Relaxed structures from a DFT study of SiH4 adsorbed on α-cristobalite SiO2(101) with 4.9 Cl per nm²

They can include metastable forms and reference structures, such as a clean host or a free molecule. Learned potentials proposed many of the starting structures, and made any amorphous part.

A slab (Cl8H12O56Si33), relaxed in r2SCAN+rVV10 with the first 40 atoms held:
109
Lattice="12.8567 0 0 -2.0524 12.6918 0 0 0 26" pbc="T T F"
H 7.08 2.814 5
H 3.353 5.987 5
H -0.375 9.16 5
H 8.755 12.333 5
H 1.73 0.184 5.474
H 10.859 3.357 5.474
H 7.132 6.53 5.474
H 3.405 9.703 5.474
O 5.86 1.102 6.332
O 2.133 4.275 6.332
O 11.262 7.448 6.332
O 7.535 10.621 6.332
Si 6.589 2.542 6.355
Si 2.862 5.715 6.355
Si -0.866 8.888 6.355
Si 8.264 12.061 6.355
Si 2.254 0.294 6.843
O 9.267 0.518 6.773
Si 11.383 3.467 6.843
O 5.539 3.691 6.773
Si 7.656 6.64 6.843
O 1.812 6.864 6.773
Si 3.929 9.813 6.843
O 10.941 10.037 6.773
O 0 2.816 6.898
O 9.129 5.989 6.898
O 5.402 9.162 6.898
O 1.675 12.335 6.898
Si 5.232 0.017 7.345
O 2.383 1.84 7.29
Si 1.505 3.19 7.345
O 11.512 5.013 7.29
Si 10.634 6.363 7.345
O 7.785 8.186 7.29
Si 6.907 9.536 7.345
O 4.058 11.358 7.29
O 7.806 2.577 7.414
O 4.078 5.75 7.414
O 0.351 8.923 7.414
O 9.48 12.096 7.414
Si 9.104 1.718 7.843
Si 5.376 4.892 7.842
Si 1.649 8.064 7.842
Si 10.778 11.238 7.843
O 10.407 2.674 7.865
O 6.68 5.847 7.865
O 2.952 9.02 7.865
O -0.775 12.193 7.865
O 5.263 0.645 8.835
O 1.538 3.823 8.833
O 10.669 6.989 8.835
O 6.939 10.164 8.836
O 8.912 1.111 9.324
O 5.178 4.286 9.322
O 1.452 7.459 9.323
O 10.579 10.638 9.326
Si 4.769 0.389 10.349
Si 1.042 3.559 10.345
Si 10.174 6.736 10.348
O 0.313 2.118 10.369
O 9.438 5.301 10.397
O 5.71 8.473 10.391
Si 6.446 9.908 10.351
O 1.99 11.641 10.395
O 11.046 0.616 10.81
Si 9.573 1.277 10.79
O 3.727 1.542 10.781
O 7.318 3.787 10.793
Si 5.844 4.447 10.786
O -0.002 4.708 10.786
O 3.592 6.959 10.796
Si 2.117 7.618 10.787
O 9.134 7.893 10.771
O -0.137 10.136 10.792
Si -1.611 10.794 10.791
O 5.409 11.065 10.785
O 9.724 2.834 11.185
O 5.994 6.004 11.188
O 2.263 9.174 11.192
O -1.463 12.349 11.201
Si 12.535 0.98 11.315
Si 8.802 4.147 11.32
Si 5.076 7.32 11.319
Si 1.347 10.491 11.32
O 6.021 0.459 11.365
O 2.29 3.622 11.367
O 11.426 6.801 11.366
O 7.696 9.967 11.37
O 8.616 0.526 11.843
Si 3.574 2.762 11.832
O 4.892 3.688 11.838
Si -0.153 5.933 11.833
O 1.168 6.853 11.839
Si 8.98 9.105 11.831
O 10.3 10.028 11.843
Si 5.249 12.288 11.832
Cl 12.498 1.633 13.23
Cl 5.011 7.923 13.248
Cl 1.273 11.093 13.249
Cl 8.73 4.735 13.253
H 8.408 11.674 13.578
Cl 3.308 2.079 13.709
Cl -0.431 5.261 13.712
Cl 8.717 8.389 13.698
Cl 4.966 11.608 13.709
Si 8.435 11.91 15.041
H 9.982 0.584 15.319
H 9.829 11.785 15.529
H 7.579 10.913 15.723

A slab (Cl8H12O56Si33), relaxed in r2SCAN+rVV10 with the first 40 atoms held:
109
Lattice="12.8567 0 0 -2.0524 12.6918 0 0 0 26" pbc="T T F"
H 7.08 2.814 5
H 3.353 5.987 5
H -0.375 9.16 5
H 8.755 12.333 5
H 1.73 0.184 5.474
H 10.859 3.357 5.474
H 7.132 6.53 5.474
H 3.405 9.703 5.474
O 5.86 1.102 6.332
O 2.133 4.275 6.332
O 11.262 7.448 6.332
O 7.535 10.621 6.332
Si 6.589 2.542 6.355
Si 2.862 5.715 6.355
Si -0.866 8.888 6.355
Si 8.264 12.061 6.355
Si 2.254 0.294 6.843
O 9.267 0.518 6.773
Si 11.383 3.467 6.843
O 5.539 3.691 6.773
Si 7.656 6.64 6.843
O 1.812 6.864 6.773
Si 3.929 9.813 6.843
O 10.941 10.037 6.773
O 0 2.816 6.898
O 9.129 5.989 6.898
O 5.402 9.162 6.898
O 1.675 12.335 6.898
Si 5.232 0.017 7.345
O 2.383 1.84 7.29
Si 1.505 3.19 7.345
O 11.512 5.013 7.29
Si 10.634 6.363 7.345
O 7.785 8.186 7.29
Si 6.907 9.536 7.345
O 4.058 11.358 7.29
O 7.806 2.577 7.414
O 4.078 5.75 7.414
O 0.351 8.923 7.414
O 9.48 12.096 7.414
Si 9.104 1.718 7.843
Si 5.376 4.892 7.842
Si 1.649 8.064 7.842
Si 10.778 11.238 7.843
O 10.407 2.674 7.865
O 6.679 5.847 7.865
O 2.952 9.02 7.865
O -0.775 12.193 7.865
O 5.262 0.644 8.835
O 1.538 3.823 8.833
O 10.667 6.99 8.835
O 6.938 10.164 8.836
O 8.911 1.111 9.324
O 5.177 4.287 9.322
O 1.45 7.459 9.323
O 10.577 10.638 9.325
Si 4.764 0.39 10.348
Si 1.039 3.561 10.345
Si 10.17 6.736 10.348
Si 6.441 9.908 10.349
O 0.309 2.121 10.372
O 9.434 5.302 10.396
O 5.704 8.474 10.388
O 1.982 11.644 10.394
O 11.043 0.618 10.814
Si 9.569 1.278 10.791
O 3.723 1.546 10.776
O 7.314 3.789 10.796
Si 5.84 4.449 10.787
O -0.005 4.712 10.781
O 3.587 6.96 10.798
Si 2.112 7.619 10.788
O 9.13 7.894 10.771
O -0.141 10.136 10.792
Si -1.615 10.796 10.79
O 5.405 11.067 10.783
O 9.719 2.836 11.187
O 5.989 6.006 11.189
O 2.259 9.176 11.191
O -1.467 12.351 11.199
Si 12.533 0.982 11.318
Si 8.798 4.149 11.322
Si 5.071 7.322 11.319
Si 1.342 10.493 11.32
O 6.015 0.459 11.365
O 2.286 3.625 11.367
O 11.421 6.802 11.365
O 7.69 9.966 11.37
O 8.609 0.527 11.842
Si 3.57 2.763 11.831
O 4.887 3.69 11.839
Si -0.158 5.934 11.832
O 1.163 6.856 11.84
Si 8.975 9.107 11.83
O 10.293 10.031 11.842
Si 5.243 12.288 11.831
Cl 12.498 1.632 13.235
Cl 5.007 7.93 13.246
Cl 1.266 11.094 13.249
Cl 8.727 4.742 13.253
H 8.365 11.717 13.592
Cl 3.302 2.074 13.705
Cl -0.438 5.256 13.708
Cl 8.713 8.392 13.698
Cl 4.956 11.605 13.707
Si 8.498 11.821 15.065
H 9.901 11.535 15.447
H 10.187 0.502 15.486
H 7.594 10.846 15.715

A slab (Cl8H12O56Si33), relaxed in r2SCAN+rVV10 with the first 40 atoms held:
109
Lattice="12.8567 0 0 -2.0524 12.6918 0 0 0 26" pbc="T T F"
H 7.08 2.814 5
H 3.353 5.987 5
H -0.375 9.16 5
H 8.755 12.333 5
H 1.73 0.184 5.474
H 10.859 3.357 5.474
H 7.132 6.53 5.474
H 3.405 9.703 5.474
O 5.86 1.102 6.332
O 2.133 4.275 6.332
O 11.262 7.448 6.332
O 7.535 10.621 6.332
Si 6.589 2.542 6.355
Si 2.862 5.715 6.355
Si -0.866 8.888 6.355
Si 8.264 12.061 6.355
Si 2.254 0.294 6.843
O 9.267 0.518 6.773
Si 11.383 3.467 6.843
O 5.539 3.691 6.773
Si 7.656 6.64 6.843
O 1.812 6.864 6.773
Si 3.929 9.813 6.843
O 10.941 10.037 6.773
O 0 2.816 6.898
O 9.129 5.989 6.898
O 5.402 9.162 6.898
O 1.675 12.335 6.898
Si 5.232 0.017 7.345
O 2.383 1.84 7.29
Si 1.505 3.19 7.345
O 11.512 5.013 7.29
Si 10.634 6.363 7.345
O 7.785 8.186 7.29
Si 6.907 9.536 7.345
O 4.058 11.358 7.29
O 7.806 2.577 7.414
O 4.078 5.75 7.414
O 0.351 8.923 7.414
O 9.48 12.096 7.414
Si 9.104 1.718 7.843
Si 5.376 4.892 7.842
Si 1.649 8.064 7.842
Si 10.778 11.238 7.843
O 10.407 2.674 7.866
O 6.68 5.847 7.865
O 2.952 9.02 7.865
O -0.775 12.193 7.865
O 5.263 0.645 8.835
O 1.538 3.823 8.833
O 10.669 6.99 8.834
O 6.939 10.165 8.836
O 8.911 1.111 9.324
O 5.177 4.286 9.322
O 1.451 7.458 9.322
O 10.578 10.637 9.325
Si 4.768 0.389 10.348
Si 1.041 3.559 10.345
Si 10.173 6.735 10.347
Si 6.446 9.907 10.35
O 0.313 2.118 10.369
O 9.438 5.299 10.393
O 5.709 8.472 10.388
O 1.988 11.642 10.393
O 11.045 0.616 10.809
Si 9.572 1.277 10.79
O 3.726 1.542 10.779
O 7.317 3.787 10.792
Si 5.843 4.447 10.786
O -0.003 4.708 10.785
O 3.591 6.959 10.795
Si 2.116 7.617 10.787
O 9.132 7.891 10.771
O -0.137 10.135 10.789
Si -1.612 10.793 10.789
O 5.409 11.064 10.785
O 9.722 2.834 11.186
O 5.993 6.004 11.187
O 2.262 9.174 11.191
O -1.465 12.348 11.199
Si 12.534 0.979 11.315
Si 8.8 4.147 11.318
Si 5.075 7.32 11.317
Si 1.346 10.491 11.318
O 6.02 0.458 11.364
O 2.289 3.622 11.368
O 11.424 6.8 11.365
O 7.695 9.965 11.369
O 8.614 0.525 11.842
Si 3.573 2.761 11.832
O 4.891 3.688 11.838
Si -0.154 5.932 11.833
O 1.167 6.853 11.838
Si 8.979 9.104 11.83
O 10.299 10.026 11.841
Si 5.247 12.287 11.831
Cl 12.497 1.63 13.23
Cl 8.728 4.741 13.249
Cl 5.011 7.926 13.245
Cl 1.27 11.093 13.247
H 8.383 11.677 13.573
Cl 3.308 2.077 13.708
Cl -0.432 5.26 13.711
Cl 8.719 8.39 13.698
Cl 4.962 11.608 13.709
Si 8.456 11.884 15.038
H 10.043 0.563 15.356
H 9.859 11.716 15.484
H 7.594 10.894 15.724

A slab (Cl8H12O56Si33), relaxed in r2SCAN+rVV10 with the first 40 atoms held:
109
Lattice="12.8567 0 0 -2.0524 12.6918 0 0 0 26" pbc="T T F"
H 7.08 2.814 5
H 3.353 5.987 5
H -0.375 9.16 5
H 8.755 12.333 5
H 1.73 0.184 5.474
H 10.859 3.357 5.474
H 7.132 6.53 5.474
H 3.405 9.703 5.474
O 5.86 1.102 6.332
O 2.133 4.275 6.332
O 11.262 7.448 6.332
O 7.535 10.621 6.332
Si 6.589 2.542 6.355
Si 2.862 5.715 6.355
Si -0.866 8.888 6.355
Si 8.264 12.061 6.355
Si 2.254 0.294 6.843
O 9.267 0.518 6.773
Si 11.383 3.467 6.843
O 5.539 3.691 6.773
Si 7.656 6.64 6.843
O 1.812 6.864 6.773
Si 3.929 9.813 6.843
O 10.941 10.037 6.773
O 0 2.816 6.898
O 9.129 5.989 6.898
O 5.402 9.162 6.898
O 1.675 12.335 6.898
Si 5.232 0.017 7.345
O 2.383 1.84 7.29
Si 1.505 3.19 7.345
O 11.512 5.013 7.29
Si 10.634 6.363 7.345
O 7.785 8.186 7.29
Si 6.907 9.536 7.345
O 4.058 11.358 7.29
O 7.806 2.577 7.414
O 4.078 5.75 7.414
O 0.351 8.923 7.414
O 9.48 12.096 7.414
Si 9.104 1.719 7.842
Si 5.376 4.891 7.842
Si 1.649 8.064 7.843
Si 10.778 11.237 7.842
O 10.408 2.675 7.865
O 6.679 5.847 7.865
O 2.952 9.02 7.865
O -0.775 12.193 7.865
O 5.265 0.644 8.836
O 1.54 3.818 8.835
O 10.665 6.993 8.835
O 6.937 10.165 8.835
O 8.912 1.119 9.325
O 5.177 4.284 9.322
O 1.451 7.457 9.323
O 10.579 10.629 9.321
Si 4.771 0.384 10.349
Si 1.049 3.559 10.349
Si 10.176 6.73 10.349
Si 6.445 9.9 10.348
O 0.32 2.12 10.389
O 9.452 5.287 10.385
O 5.721 8.46 10.385
O 1.987 11.638 10.389
O 11.052 0.618 10.801
Si 9.575 1.271 10.792
O 3.73 1.536 10.784
O 7.322 3.784 10.786
Si 5.846 4.442 10.785
O 0.006 4.711 10.782
O 3.593 6.955 10.79
Si 2.119 7.615 10.786
O 9.131 7.878 10.788
O -0.135 10.126 10.788
Si -1.608 10.786 10.784
O 5.395 11.044 10.788
O 9.715 2.824 11.213
O 5.994 5.997 11.19
O 2.268 9.171 11.19
O -1.457 12.343 11.185
Si 12.54 0.97 11.319
Si 8.802 4.146 11.317
Si 5.078 7.314 11.315
Si 1.349 10.487 11.316
O 6.023 0.447 11.367
O 2.301 3.625 11.367
O 11.429 6.798 11.364
O 7.699 9.969 11.363
O 8.625 0.492 11.829
Si 3.579 2.758 11.834
O 4.901 3.678 11.839
Si -0.15 5.931 11.833
O 1.171 6.853 11.841
Si 8.978 9.104 11.833
O 10.299 10.026 11.837
Si 5.248 12.27 11.833
Cl 12.491 1.572 13.248
Cl 8.714 4.787 13.235
Cl 5.007 7.923 13.242
Cl 1.275 11.091 13.243
Cl 3.308 2.077 13.711
Cl -0.434 5.245 13.706
Cl 8.702 8.433 13.713
Cl 4.978 11.602 13.715
H 9.239 1.597 14.223
Si 9.437 2.054 15.616
H 10.539 3.044 15.661
H 8.189 2.682 16.112
H 9.78 0.893 16.471
